RbSrInP2 (P-4m2)

This crystal was modelled from RbCaInP2 (P-4m2; itself a randomly generated crystal) by replacing Ca by Sr.

VASP relaxed the cell in PBEsol, with PBE PAW potentials (P, Rb_sv, Sr_sv, In_d), a 450 eV cutoff, Gaussian smearing of 0.1 eV. That geometry also served for the hybrid PBE0@PBE (GPAW). A copy was also relaxed with the machine-learned potential PET-MAD-S 1.6.

Computing times, on virtual CPUs of a shared server
Method | k-points | One run
PBEsol (VASP) | 8×8×5 | not given
PBE0@PBE (GPAW) | 4×4×3 | 1.7 min on 2 CPUs
PET-MAD-S 1.6 | n/a | under 1 s on 1 CPU
One run is the wall time to compute the 5-atom cell from scratch, at fixed geometry with those k-points, plus any analysis of its bands, orbitals and charges, which differs between methods.

A machine-learned potential finds that this structure, once disturbed, distorts and gains at least 44 meV per atom. The formation energy's elemental references include orthorhombic P.

data_RbSrInP2
_symmetry_space_group_name_H-M 'P-4m2'
_symmetry_Int_Tables_number 115
_cell_length_a 4.802
_cell_length_b 4.802
_cell_length_c 7.772
_cell_angle_alpha 90
_cell_angle_beta 90
_cell_angle_gamma 90
loop_
_atom_site_label
_atom_site_fract_x
_atom_site_fract_y
_atom_site_fract_z
P1 0.5 0 0.1919
Sr1 0.5 0.5 0
Rb1 0 0 0.5
In1 0 0 0

At 0 K, PET-MAD-S 1.6 finds it unstable, with imaginary vibration in a supercell of 40 atoms (down to 47i cm⁻¹).

Property | Method and value
Band gap (eV) | PBEsol gives 0.43, PBE0@PBE gives 1.79
Formation energy (eV/atom) | PBEsol gives −0.427, PET-MAD-S 1.6 gives −0.582
Volume per atom (Å³) | PBEsol gives 35.85, PET-MAD-S 1.6 gives 37.38
Bulk modulus (GPa) | PET-MAD-S 1.6 gives 20
Harmonic-mean electron mass (m_e) | PBEsol gives 0.207

In PBEsol the gap is indirect; the valence edge is mainly P p; the conduction edge is mainly P p and In s.